Relaxed structures from a DFT study of these cases:
- pentakis(dimethylamido)tantalum adsorbed on a full inhibitor layer of (dimethylamino)trimethylsilane (bound by SiMe3(NMe2) → SiC5H14N* + ½ H2; 1.9 per nm²) on bare Ru(0001)
- the reaction Ta(NMe2)5 → C10H29N5Ta* + H* (by C-H scission; Ta(NMe2)5 = pentakis(dimethylamido)tantalum) at a full inhibitor layer of (dimethylamino)trimethylsilane (bound by SiMe3(NMe2) → SiC5H14N* + ½ H2; 1.9 per nm²) on bare Ru(0001)
- the reaction Ta(NMe2)5 → Ta(NMe2)4* + NMe2* (Ta(NMe2)5 = pentakis(dimethylamido)tantalum) at a full inhibitor layer of (dimethylamino)trimethylsilane (bound by SiMe3(NMe2) → SiC5H14N* + ½ H2; 1.9 per nm²) on bare Ru(0001)
- the reaction [C5H14NSi]* + Ta(NMe2)5 → NMe2* + [C5H14NSi]Ta(NMe2)4* (Ta(NMe2)5 = pentakis(dimethylamido)tantalum) at a full inhibitor layer of (dimethylamino)trimethylsilane (bound by SiMe3(NMe2) → SiC5H14N* + ½ H2; 1.9 per nm²) on bare Ru(0001)
- pentakis(dimethylamido)tantalum adsorbed on a full inhibitor layer of (dimethylamino)trimethylsilane (bound by SiMe3(NMe2) → SiC5H14N* + ½ H2; 1.9 per nm²), less one molecule per cell, on bare Ru(0001)
- the reaction Ta(NMe2)5 → Ta(NMe2)4* + NMe2* (Ta(NMe2)5 = pentakis(dimethylamido)tantalum) at a full inhibitor layer of (dimethylamino)trimethylsilane (bound by SiMe3(NMe2) → SiC5H14N* + ½ H2; 1.9 per nm²), less one molecule per cell, on bare Ru(0001)
- the reaction Ta(NMe2)5 → C10H29N5Ta* + H* (by C-H scission; Ta(NMe2)5 = pentakis(dimethylamido)tantalum) at a full inhibitor layer of (dimethylamino)trimethylsilane (bound by SiMe3(NMe2) → SiC5H14N* + ½ H2; 1.9 per nm²), less one molecule per cell, on bare Ru(0001)
- the reaction [C5H14NSi]* + Ta(NMe2)5 → NMe2* + [C5H14NSi]Ta(NMe2)4* (Ta(NMe2)5 = pentakis(dimethylamido)tantalum) at a full inhibitor layer of (dimethylamino)trimethylsilane (bound by SiMe3(NMe2) → SiC5H14N* + ½ H2; 1.9 per nm²), less one molecule per cell, on bare Ru(0001)

They can include metastable forms and reference structures, such as a clean host or a free molecule. Learned potentials proposed many of the starting structures, and made any amorphous part.

A slab (C15H42N3Ru100Si3), relaxed in r2SCAN+rVV10 with the first 50 atoms held:
163
Lattice="13.485 0 0 -6.7425 11.6784 0 0 0 25" pbc="T T F"
Ru 0 1.557 6
Ru 2.697 1.557 6
Ru 5.394 1.557 6
Ru 8.091 1.557 6
Ru 10.788 1.557 6
Ru -1.349 3.893 6
Ru 1.348 3.893 6
Ru 4.045 3.893 6
Ru 6.742 3.893 6
Ru 9.439 3.893 6
Ru -2.697 6.229 6
Ru 0 6.229 6
Ru 2.697 6.229 6
Ru 5.394 6.229 6
Ru 8.091 6.229 6
Ru -4.046 8.564 6
Ru -1.349 8.564 6
Ru 1.348 8.564 6
Ru 4.045 8.564 6
Ru 6.742 8.564 6
Ru -5.394 10.9 6
Ru -2.697 10.9 6
Ru 0 10.9 6
Ru 2.697 10.9 6
Ru 5.394 10.9 6
Ru 1.348 0.779 8.126
Ru 4.045 0.779 8.126
Ru 6.742 0.779 8.126
Ru 9.439 0.779 8.126
Ru 12.136 0.779 8.126
Ru 0 3.114 8.126
Ru 2.697 3.114 8.126
Ru 5.394 3.114 8.126
Ru 8.091 3.114 8.126
Ru 10.788 3.114 8.126
Ru -1.349 5.45 8.126
Ru 1.348 5.45 8.126
Ru 4.045 5.45 8.126
Ru 6.742 5.45 8.126
Ru 9.439 5.45 8.126
Ru -2.697 7.786 8.126
Ru 0 7.786 8.126
Ru 2.697 7.786 8.126
Ru 5.394 7.786 8.126
Ru 8.091 7.786 8.126
Ru -4.046 10.121 8.126
Ru -1.349 10.121 8.126
Ru 1.348 10.121 8.126
Ru 4.045 10.121 8.126
Ru 6.742 10.121 8.126
Ru 0.006 1.568 10.23
Ru 2.701 1.556 10.242
Ru 5.39 1.556 10.243
Ru 8.084 1.567 10.241
Ru 10.783 1.567 10.245
Ru 4.045 3.89 10.242
Ru -2.704 6.217 10.245
Ru 1.357 8.566 10.221
Ru 6.738 8.566 10.239
Ru -5.387 10.894 10.25
Ru 0.001 10.894 10.249
Ru 5.397 10.907 10.224
Ru -1.358 3.882 10.272
Ru 1.346 3.893 10.251
Ru 6.741 3.898 10.262
Ru 9.456 3.893 10.287
Ru 0.004 6.23 10.256
Ru 2.691 6.235 10.263
Ru 5.4 6.235 10.256
Ru 8.077 6.23 10.276
Ru -4.057 8.563 10.262
Ru -1.327 8.565 10.254
Ru 4.045 8.564 10.258
Ru -2.698 10.893 10.255
Ru 2.693 10.896 10.26
Ru 1.399 0.786 12.282
Ru 4.045 0.764 12.307
Ru 6.728 0.778 12.287
Ru 9.378 0.768 12.274
Ru 12.155 0.755 12.288
Ru 0.027 3.107 12.292
Ru 2.694 3.109 12.296
Ru 5.375 3.072 12.279
Ru 8.075 3.099 12.284
Ru 1.383 5.418 12.304
Ru 4.012 5.449 12.287
Ru -1.323 5.454 12.318
Ru 9.403 5.463 12.335
Ru -2.653 7.822 12.286
Ru 2.701 7.781 12.302
Ru 5.383 7.784 12.288
Ru -4.041 10.139 12.3
Ru 1.328 10.121 12.3
Ru 4.076 10.124 12.321
Ru 6.746 10.135 12.322
Ru -1.356 10.167 12.295
Ru 10.812 3.016 12.422
Ru 6.669 5.422 12.409
Ru -0.005 7.741 12.365
Ru 8.121 7.75 12.361
C -1.1 7.051 14.048
C 5.393 11.209 14.03
H -1.358 5.939 14.213
C 8.783 6.949 14.238
H 9.297 5.927 14.288
H -2.064 7.59 14.268
H 4.518 10.571 14.347
H 6.316 10.651 14.352
H 2.716 8.568 14.543
H 9.479 0.639 14.573
H 0.917 10.295 14.597
H 8.723 2.232 14.706
N 6.405 5.316 14.742
H -3.976 7.621 14.711
N 10.846 2.26 14.779
H 0.452 2.757 14.812
H 6.499 3.204 14.773
H 4.482 4.445 14.813
H 4.486 6.221 14.756
H 5.528 8.371 14.781
H 8.046 4.034 15.014
C 9.549 1.625 15.072
Si 12.134 1.031 15.184
H 1.108 1.183 15.21
C 4.993 5.346 15.173
C 6.983 4.062 15.254
H 1.389 5.378 15.262
C 0.29 1.875 15.442
H -1.552 3.953 15.381
H 10.186 4.174 15.364
Si 7.342 6.726 15.374
C 10.985 3.47 15.609
C 6.188 8.164 15.632
C 2.43 8.347 15.603
C 0.671 9.948 15.632
Si -0.144 7.303 15.682
H 2.717 7.32 15.82
N 1.029 8.571 15.834
H 6.788 9.063 15.8
H -0.401 10.114 15.76
H 9.412 1.449 16.149
C 0.752 5.716 16.088
H 3.036 9.02 16.226
H 6.857 3.977 16.341
H 0.043 4.914 16.301
H 4.911 5.371 16.27
H 1.216 10.605 16.323
H 0.394 2.181 16.489
H 5.57 8 16.519
H 10.935 3.239 16.683
H -2.051 8.569 16.674
H 4.06 11.34 16.837
C 11.67 0.324 16.872
H -2.223 6.84 16.939
C -1.499 7.66 16.928
H 1.378 5.846 16.975
H 8.725 5.513 17.098
C 7.973 6.306 17.098
H 5.776 11.405 17.218
H 8.445 7.2 17.517
H 11.486 1.091 17.63
H 7.172 6.013 17.783
H -1.098 7.78 17.937

A slab (C20H58N7Ru100Si2Ta), relaxed in r2SCAN+rVV10 with the first 50 atoms held:
188
Lattice="13.485 0 0 -6.7425 11.6784 0 0 0 27.5" pbc="T T F"
Ru 0 1.557 6
Ru 2.697 1.557 6
Ru 5.394 1.557 6
Ru 8.091 1.557 6
Ru 10.788 1.557 6
Ru -1.349 3.893 6
Ru 1.348 3.893 6
Ru 4.045 3.893 6
Ru 6.742 3.893 6
Ru 9.439 3.893 6
Ru -2.697 6.229 6
Ru 0 6.229 6
Ru 2.697 6.229 6
Ru 5.394 6.229 6
Ru 8.091 6.229 6
Ru -4.046 8.564 6
Ru -1.349 8.564 6
Ru 1.348 8.564 6
Ru 4.045 8.564 6
Ru 6.742 8.564 6
Ru -5.394 10.9 6
Ru -2.697 10.9 6
Ru 0 10.9 6
Ru 2.697 10.9 6
Ru 5.394 10.9 6
Ru 1.348 0.779 8.126
Ru 4.045 0.779 8.126
Ru 6.742 0.779 8.126
Ru 9.439 0.779 8.126
Ru 12.136 0.779 8.126
Ru 0 3.114 8.126
Ru 2.697 3.114 8.126
Ru 5.394 3.114 8.126
Ru 8.091 3.114 8.126
Ru 10.788 3.114 8.126
Ru -1.349 5.45 8.126
Ru 1.348 5.45 8.126
Ru 4.045 5.45 8.126
Ru 6.742 5.45 8.126
Ru 9.439 5.45 8.126
Ru -2.697 7.786 8.126
Ru 0 7.786 8.126
Ru 2.697 7.786 8.126
Ru 5.394 7.786 8.126
Ru 8.091 7.786 8.126
Ru -4.046 10.121 8.126
Ru -1.349 10.121 8.126
Ru 1.348 10.121 8.126
Ru 4.045 10.121 8.126
Ru 6.742 10.121 8.126
Ru 0.004 1.567 10.244
Ru 2.7 1.566 10.234
Ru 5.398 1.56 10.246
Ru 8.084 1.561 10.249
Ru 8.086 6.23 10.248
Ru -4.049 8.563 10.247
Ru -1.343 8.564 10.246
Ru 4.039 8.563 10.242
Ru -2.688 10.891 10.247
Ru 10.776 1.559 10.251
Ru -1.341 3.892 10.259
Ru 1.344 3.889 10.262
Ru 4.047 3.897 10.259
Ru 6.738 3.898 10.25
Ru 9.438 3.895 10.26
Ru -2.698 6.224 10.257
Ru 0.001 6.218 10.252
Ru 2.693 6.227 10.258
Ru 5.398 6.23 10.254
Ru 1.348 8.571 10.263
Ru 6.739 8.564 10.266
Ru -5.395 10.911 10.255
Ru 0.007 10.892 10.257
Ru 2.69 10.891 10.258
Ru 5.386 10.89 10.255
Ru 1.33 0.746 12.313
Ru 4.052 0.792 12.278
Ru 6.719 0.817 12.28
Ru 9.455 0.79 12.287
Ru 12.086 0.767 12.262
Ru 2.72 3.115 12.302
Ru 5.384 3.113 12.303
Ru 8.079 3.124 12.323
Ru 10.763 3.13 12.293
Ru -1.366 5.459 12.29
Ru 1.366 5.45 12.296
Ru 4.043 5.456 12.31
Ru 6.738 5.461 12.303
Ru 9.441 5.468 12.303
Ru 0 7.749 12.314
Ru -2.704 7.753 12.289
Ru 2.718 7.755 12.293
Ru 5.389 7.782 12.307
Ru 8.094 7.77 12.304
Ru -4.057 10.105 12.29
Ru -1.378 10.134 12.343
Ru 4.06 10.119 12.296
Ru 6.758 10.117 12.327
Ru -0.011 3.088 12.404
Ru 1.358 10.139 12.395
C 0.949 0.009 14.279
H 0.436 7.316 14.403
H 7.8 3.255 14.499
C -1.642 10.33 14.459
H 6.757 11.122 14.479
H 9.118 0.484 14.626
H 11.242 3.256 14.616
N -0.155 2.872 14.695
N 1.367 10.294 14.678
H -4.966 11.083 14.689
H 7.347 0.602 14.77
H 11.674 1.532 14.757
H 3.018 2.928 14.752
H -2.533 9.778 14.798
H 3.459 10.039 14.842
H -1.779 11.38 14.762
H 2.529 8.535 14.928
H 1.15 4.52 14.988
H -0.576 4.914 14.99
H 4.785 5.006 15.021
H 6.387 8.938 15.013
C 8.225 0.027 15.088
C 11.944 2.542 15.085
H -3.256 6.108 15.229
H 3.789 6.447 15.23
C 2.538 9.584 15.232
Si 0.956 1.555 15.31
H 5.674 2.85 15.308
C 0.166 4.177 15.314
H 8.939 4.337 15.332
H 9.004 7.374 15.272
C -0.05 7.756 15.3
Si -0.192 9.615 15.336
H -1.037 7.3 15.386
C 2.664 2.255 15.545
C 8.164 3.597 15.508
H 3.38 1.427 15.589
H 5.101 7.96 15.712
C 4.182 5.555 15.75
C -3.792 6.806 15.9
H 8.608 2.7 15.97
H 3.307 4.943 16.009
C 5.931 8.615 15.965
H 0.564 7.408 16.14
H 8.332 0.115 16.178
H 11.81 2.612 16.173
C 6.028 3.102 16.324
N 7.069 4.114 16.283
H -3.034 7.5 16.302
H -5.1 9.373 16.285
H 2.56 9.648 16.33
H 0.139 4.114 16.413
H 2.725 2.801 16.491
H 5.534 9.519 16.456
H 6.421 2.171 16.763
N 6.902 7.946 16.808
H 5.175 3.432 16.913
N 4.951 5.896 16.921
H 12.908 0.544 17.035
C 0.349 1.123 17.041
N 8.997 6.113 16.955
H 10.439 4.562 17.066
Ta 6.978 5.949 17.208
C 7.926 8.911 17.172
C -0.268 10.079 17.161
H -0.458 11.143 17.316
H 1.116 0.501 17.512
H 3.703 7.53 17.453
H -1.109 9.535 17.604
H 0.204 1.998 17.682
C 9.93 5.297 17.709
H 0.627 9.803 17.726
H -4.768 8.45 17.762
H 7.476 9.723 17.76
C 4.101 6.592 17.872
H 3.235 5.969 18.145
H -2.769 5.921 18.162
H 9.419 4.752 18.505
H 4.648 6.84 18.783
H 6.111 3.764 19.032
N 6.985 5.668 19.159
H 7.857 7.52 19.617
C 6.453 4.476 19.784
C 7.479 6.63 20.12
H 7.216 3.98 20.4
H 5.602 4.717 20.438
H 8.293 6.204 20.723
H 6.684 6.943 20.812

A slab (C20H58N7Ru100Si2Ta), relaxed in r2SCAN+rVV10 with the first 50 atoms held:
188
Lattice="13.485 0 0 -6.7425 11.6784 0 0 0 27.5" pbc="T T F"
Ru 0 1.557 6
Ru 2.697 1.557 6
Ru 5.394 1.557 6
Ru 8.091 1.557 6
Ru 10.788 1.557 6
Ru -1.349 3.893 6
Ru 1.348 3.893 6
Ru 4.045 3.893 6
Ru 6.742 3.893 6
Ru 9.439 3.893 6
Ru -2.697 6.229 6
Ru 0 6.229 6
Ru 2.697 6.229 6
Ru 5.394 6.229 6
Ru 8.091 6.229 6
Ru -4.046 8.564 6
Ru -1.349 8.564 6
Ru 1.348 8.564 6
Ru 4.045 8.564 6
Ru 6.742 8.564 6
Ru -5.394 10.9 6
Ru -2.697 10.9 6
Ru 0 10.9 6
Ru 2.697 10.9 6
Ru 5.394 10.9 6
Ru 1.348 0.779 8.126
Ru 4.045 0.779 8.126
Ru 6.742 0.779 8.126
Ru 9.439 0.779 8.126
Ru 12.136 0.779 8.126
Ru 0 3.114 8.126
Ru 2.697 3.114 8.126
Ru 5.394 3.114 8.126
Ru 8.091 3.114 8.126
Ru 10.788 3.114 8.126
Ru -1.349 5.45 8.126
Ru 1.348 5.45 8.126
Ru 4.045 5.45 8.126
Ru 6.742 5.45 8.126
Ru 9.439 5.45 8.126
Ru -2.697 7.786 8.126
Ru 0 7.786 8.126
Ru 2.697 7.786 8.126
Ru 5.394 7.786 8.126
Ru 8.091 7.786 8.126
Ru -4.046 10.121 8.126
Ru -1.349 10.121 8.126
Ru 1.348 10.121 8.126
Ru 4.045 10.121 8.126
Ru 6.742 10.121 8.126
Ru 2.695 1.565 10.242
Ru 5.396 1.567 10.246
Ru 8.093 1.559 10.248
Ru 6.74 3.896 10.245
Ru -0.003 6.225 10.249
Ru -4.048 8.564 10.246
Ru -1.347 8.559 10.226
Ru 4.045 8.567 10.248
Ru -2.698 10.888 10.249
Ru 0.008 10.888 10.249
Ru 5.384 10.89 10.242
Ru 0.007 1.568 10.252
Ru 10.776 1.562 10.252
Ru -1.342 3.887 10.257
Ru 1.349 3.887 10.262
Ru 4.045 3.893 10.259
Ru 9.438 3.895 10.267
Ru -2.698 6.225 10.254
Ru 2.696 6.228 10.257
Ru 5.395 6.23 10.257
Ru 8.091 6.228 10.251
Ru 1.343 8.569 10.259
Ru 6.744 8.557 10.259
Ru -5.384 10.909 10.257
Ru 2.689 10.894 10.257
Ru 12.123 0.748 12.295
Ru 1.3 0.762 12.34
Ru 4.039 0.769 12.303
Ru 6.721 0.793 12.299
Ru 9.443 0.8 12.295
Ru 2.724 3.12 12.297
Ru 8.096 3.119 12.304
Ru 10.755 3.113 12.297
Ru 5.38 3.152 12.305
Ru 4.046 5.445 12.311
Ru 6.732 5.443 12.303
Ru 9.439 5.449 12.317
Ru -1.352 5.479 12.289
Ru 1.353 5.47 12.295
Ru -2.697 7.794 12.292
Ru -0.018 7.759 12.288
Ru 2.71 7.766 12.294
Ru 5.391 7.775 12.313
Ru 8.101 7.785 12.296
Ru -4.043 10.078 12.303
Ru 4.037 10.099 12.285
Ru 6.766 10.117 12.309
Ru -1.357 10.165 12.332
Ru 0.01 3.145 12.404
Ru 1.375 10.09 12.411
C 0.041 0.23 14.037
C -1.174 11.504 14.037
H 12.385 0.444 14.153
H 6.352 0.668 14.178
H 4.655 0.283 14.476
H 6.867 10.888 14.475
H 6.16 8.549 14.636
N 0.013 3.118 14.716
H 9.502 5.278 14.75
N 1.315 10.077 14.73
H 11.421 2.652 14.85
H -1.676 4.382 14.812
H -1.094 7.914 14.808
H 8.591 0.456 14.883
H 1.91 4.055 14.922
H 0.525 5.159 14.889
H 8.786 6.885 14.924
H 1.269 7.959 14.923
H 2.883 8.683 14.939
H 3.207 10.999 14.858
H 3.038 1.982 14.981
H 6.765 2.793 15.141
C -1.355 3.41 15.202
C 2.192 11.158 15.238
Si 0.593 1.489 15.296
C 0.881 4.188 15.257
C 1.849 8.811 15.279
Si -0.415 10.307 15.258
H 8.175 3.809 15.413
C 9.403 6.153 15.445
H -5.143 8.982 15.431
H -3.065 6.557 15.549
C -1.265 8.679 15.572
H -2.345 8.866 15.58
C 2.401 1.528 15.745
H 4.45 4.763 15.652
H 3.426 6.197 15.708
H 4.957 7.767 15.671
C 5.838 8.404 15.69
H 2.73 0.49 15.872
C 7.425 3.207 15.923
H 5.553 9.404 16.061
H -1.383 3.448 16.298
C 3.93 5.439 16.333
H 2.222 11.16 16.336
H 7.931 2.353 16.404
H 0.85 4.2 16.357
H 1.843 8.826 16.38
N 6.899 7.824 16.481
C 8.034 8.731 16.462
H 5.04 2.64 16.647
H -0.98 8.281 16.552
H 2.553 2.05 16.695
N 8.828 5.79 16.708
H 12.107 0.969 16.772
H 6.771 0.465 16.914
C -0.304 1.115 16.908
N 6.667 3.981 16.884
H 9.886 3.961 16.928
H 3.135 4.878 16.85
C -0.386 11.137 16.943
H -4.591 8.302 16.976
H 7.768 9.68 16.954
H 0.104 0.187 17.319
N 4.843 6.033 17.281
Ta 6.879 5.958 17.323
H -1.417 11.218 17.304
C 5.626 3.132 17.439
C 9.722 4.917 17.448
H -2.778 5.39 17.572
H 3.723 7.817 17.556
H -0.158 1.894 17.662
H 0.171 10.553 17.681
H 6.07 2.332 18.05
H 4.942 3.703 18.065
C 4.144 6.978 18.132
H 9.317 4.692 18.437
H 3.303 6.489 18.647
H 4.813 7.395 18.886
H 8.235 7.954 19.086
N 7.179 6.148 19.263
H 6.178 4.38 19.792
C 7.907 7.252 19.852
C 6.709 5.208 20.259
H 8.796 6.896 20.393
H 7.28 7.801 20.569
H 7.548 4.791 20.835
H 6.028 5.695 20.971

A slab (C10H28N2Ru100Si2), relaxed in r2SCAN+rVV10 with the first 50 atoms held:
142
Lattice="13.485 0 0 -6.7425 11.6784 0 0 0 25" pbc="T T F"
Ru 0 1.557 6
Ru 2.697 1.557 6
Ru 5.394 1.557 6
Ru 8.091 1.557 6
Ru 10.788 1.557 6
Ru -1.349 3.893 6
Ru 1.348 3.893 6
Ru 4.045 3.893 6
Ru 6.742 3.893 6
Ru 9.439 3.893 6
Ru -2.697 6.229 6
Ru 0 6.229 6
Ru 2.697 6.229 6
Ru 5.394 6.229 6
Ru 8.091 6.229 6
Ru -4.046 8.564 6
Ru -1.349 8.564 6
Ru 1.348 8.564 6
Ru 4.045 8.564 6
Ru 6.742 8.564 6
Ru -5.394 10.9 6
Ru -2.697 10.9 6
Ru 0 10.9 6
Ru 2.697 10.9 6
Ru 5.394 10.9 6
Ru 1.348 0.779 8.126
Ru 4.045 0.779 8.126
Ru 6.742 0.779 8.126
Ru 9.439 0.779 8.126
Ru 12.136 0.779 8.126
Ru 0 3.114 8.126
Ru 2.697 3.114 8.126
Ru 5.394 3.114 8.126
Ru 8.091 3.114 8.126
Ru 10.788 3.114 8.126
Ru -1.349 5.45 8.126
Ru 1.348 5.45 8.126
Ru 4.045 5.45 8.126
Ru 6.742 5.45 8.126
Ru 9.439 5.45 8.126
Ru -2.697 7.786 8.126
Ru 0 7.786 8.126
Ru 2.697 7.786 8.126
Ru 5.394 7.786 8.126
Ru 8.091 7.786 8.126
Ru -4.046 10.121 8.126
Ru -1.349 10.121 8.126
Ru 1.348 10.121 8.126
Ru 4.045 10.121 8.126
Ru 6.742 10.121 8.126
Ru 2.695 1.565 10.24
Ru 5.396 1.568 10.246
Ru 8.095 1.559 10.246
Ru 6.741 3.893 10.247
Ru -0.002 6.226 10.25
Ru -1.346 8.559 10.225
Ru 4.046 8.566 10.248
Ru -2.698 10.888 10.249
Ru 0.008 10.888 10.249
Ru 5.386 10.891 10.246
Ru 0.005 1.569 10.252
Ru 10.776 1.561 10.252
Ru -1.34 3.887 10.259
Ru 1.348 3.888 10.263
Ru 4.045 3.894 10.255
Ru 9.437 3.897 10.261
Ru -2.699 6.226 10.252
Ru 2.696 6.228 10.257
Ru 5.394 6.231 10.251
Ru 8.092 6.231 10.252
Ru -4.049 8.565 10.251
Ru 1.341 8.571 10.26
Ru 6.741 8.558 10.26
Ru -5.385 10.908 10.257
Ru 2.688 10.896 10.257
Ru 12.125 0.749 12.295
Ru 1.299 0.761 12.336
Ru 4.039 0.767 12.3
Ru 6.721 0.798 12.3
Ru 9.442 0.803 12.295
Ru 2.724 3.12 12.294
Ru 8.1 3.126 12.303
Ru 10.75 3.125 12.297
Ru 5.382 3.154 12.302
Ru 4.047 5.449 12.306
Ru 6.741 5.443 12.305
Ru -1.362 5.479 12.291
Ru 1.354 5.471 12.296
Ru 9.44 5.457 12.304
Ru -2.704 7.785 12.298
Ru -0.02 7.761 12.29
Ru 2.712 7.768 12.294
Ru 5.388 7.777 12.307
Ru 8.098 7.782 12.305
Ru -4.044 10.08 12.303
Ru 4.043 10.092 12.287
Ru 6.76 10.112 12.319
Ru -1.354 10.167 12.33
Ru 0.014 3.145 12.405
Ru 1.375 10.095 12.413
C 0.045 0.227 14.032
C -1.178 11.513 14.025
H 12.393 0.453 14.154
H 6.338 0.69 14.17
H 4.647 0.286 14.464
H 6.861 10.88 14.466
N 0.019 3.113 14.725
N 1.319 10.099 14.73
H 11.435 2.616 14.845
H -1.692 4.35 14.82
H -1.077 7.939 14.837
H 3.21 11.027 14.85
H 8.589 0.48 14.877
H 3.058 1.995 14.939
H 1.908 4.073 14.942
H 0.509 5.157 14.901
H 1.279 7.982 14.929
H 2.893 8.706 14.947
C -1.357 3.382 15.207
C 2.195 11.183 15.232
Si 0.619 1.485 15.29
C 0.876 4.192 15.271
C 1.858 8.834 15.284
Si -0.411 10.335 15.263
C -1.25 8.705 15.598
H -2.332 8.874 15.618
C 2.434 1.53 15.706
H 2.766 0.492 15.814
H -1.394 3.411 16.303
H 2.228 11.189 16.329
H 0.838 4.204 16.37
H 1.85 8.853 16.384
H -0.947 8.316 16.575
H 2.603 2.038 16.66
H 6.735 0.568 16.849
H 12.164 0.938 16.794
C -0.245 1.084 16.91
C -0.389 11.226 16.917
H 0.173 0.15 17.296
H -1.419 11.285 17.282
H -0.085 1.85 17.674
H 0.19 10.691 17.675

A slab (C10H28N2Ru100Si2), relaxed in r2SCAN+rVV10 with the first 50 atoms held:
142
Lattice="13.485 0 0 -6.7425 11.6784 0 0 0 25" pbc="T T F"
Ru 0 1.557 6
Ru 2.697 1.557 6
Ru 5.394 1.557 6
Ru 8.091 1.557 6
Ru 10.788 1.557 6
Ru -1.349 3.893 6
Ru 1.348 3.893 6
Ru 4.045 3.893 6
Ru 6.742 3.893 6
Ru 9.439 3.893 6
Ru -2.697 6.229 6
Ru 0 6.229 6
Ru 2.697 6.229 6
Ru 5.394 6.229 6
Ru 8.091 6.229 6
Ru -4.046 8.564 6
Ru -1.349 8.564 6
Ru 1.348 8.564 6
Ru 4.045 8.564 6
Ru 6.742 8.564 6
Ru -5.394 10.9 6
Ru -2.697 10.9 6
Ru 0 10.9 6
Ru 2.697 10.9 6
Ru 5.394 10.9 6
Ru 1.348 0.779 8.126
Ru 4.045 0.779 8.126
Ru 6.742 0.779 8.126
Ru 9.439 0.779 8.126
Ru 12.136 0.779 8.126
Ru 0 3.114 8.126
Ru 2.697 3.114 8.126
Ru 5.394 3.114 8.126
Ru 8.091 3.114 8.126
Ru 10.788 3.114 8.126
Ru -1.349 5.45 8.126
Ru 1.348 5.45 8.126
Ru 4.045 5.45 8.126
Ru 6.742 5.45 8.126
Ru 9.439 5.45 8.126
Ru -2.697 7.786 8.126
Ru 0 7.786 8.126
Ru 2.697 7.786 8.126
Ru 5.394 7.786 8.126
Ru 8.091 7.786 8.126
Ru -4.046 10.121 8.126
Ru -1.349 10.121 8.126
Ru 1.348 10.121 8.126
Ru 4.045 10.121 8.126
Ru 6.742 10.121 8.126
Ru 2.695 1.565 10.24
Ru 5.395 1.568 10.246
Ru 8.094 1.559 10.247
Ru 6.741 3.893 10.247
Ru -0.002 6.227 10.25
Ru -1.346 8.559 10.225
Ru 4.046 8.566 10.248
Ru -2.698 10.888 10.249
Ru 0.008 10.888 10.25
Ru 5.385 10.891 10.245
Ru 0.006 1.569 10.252
Ru 10.776 1.562 10.252
Ru -1.34 3.887 10.26
Ru 1.348 3.887 10.263
Ru 4.045 3.894 10.256
Ru 9.437 3.897 10.26
Ru -2.699 6.226 10.252
Ru 2.696 6.228 10.257
Ru 5.394 6.231 10.252
Ru 8.092 6.23 10.251
Ru -4.049 8.565 10.251
Ru 1.341 8.571 10.261
Ru 6.741 8.558 10.259
Ru -5.385 10.908 10.257
Ru 2.689 10.895 10.257
Ru 12.125 0.749 12.294
Ru 1.3 0.761 12.336
Ru 4.038 0.767 12.3
Ru 6.719 0.797 12.3
Ru 9.442 0.803 12.294
Ru 2.723 3.12 12.295
Ru 8.099 3.126 12.303
Ru 10.749 3.125 12.297
Ru 5.382 3.153 12.302
Ru 4.047 5.45 12.305
Ru 6.742 5.442 12.305
Ru -1.361 5.479 12.291
Ru 1.354 5.471 12.296
Ru 9.44 5.456 12.304
Ru -2.706 7.786 12.298
Ru -0.019 7.763 12.291
Ru 2.711 7.767 12.294
Ru 5.387 7.778 12.307
Ru 8.098 7.781 12.305
Ru -4.044 10.081 12.301
Ru 4.044 10.092 12.287
Ru 6.76 10.112 12.319
Ru -1.354 10.165 12.33
Ru 0.012 3.145 12.407
Ru 1.377 10.098 12.414
C 0.045 0.228 14.032
C -1.18 11.502 14.031
H 12.392 0.453 14.153
H 6.33 0.68 14.177
H 4.644 0.267 14.472
H 6.861 10.882 14.469
N 0.017 3.113 14.725
N 1.334 10.127 14.73
H 11.434 2.617 14.846
H -1.695 4.351 14.816
H -0.955 7.89 14.823
H 3.19 11.125 14.837
H 8.529 0.528 14.863
H 3.055 1.996 14.946
H 1.906 4.071 14.941
H 0.509 5.158 14.902
H 1.38 8.01 14.932
H 2.96 8.803 14.98
C -1.359 3.385 15.206
C 2.171 11.246 15.222
Si 0.615 1.486 15.292
C 0.874 4.192 15.271
C 1.915 8.887 15.297
Si -0.402 10.315 15.255
H -2.283 8.779 15.529
C -1.196 8.657 15.565
C 2.429 1.532 15.712
H 2.76 0.494 15.823
H -1.396 3.417 16.302
H 2.208 11.259 16.318
H 0.838 4.203 16.37
H 1.885 8.907 16.396
H -0.925 8.289 16.559
H 2.593 2.041 16.667
H 12.155 0.947 16.793
H 6.674 0.533 16.877
C -0.253 1.085 16.91
C -0.41 11.176 16.926
H 0.158 0.146 17.292
H -1.44 11.186 17.295
H -0.089 1.846 17.678
H 0.192 10.65 17.673
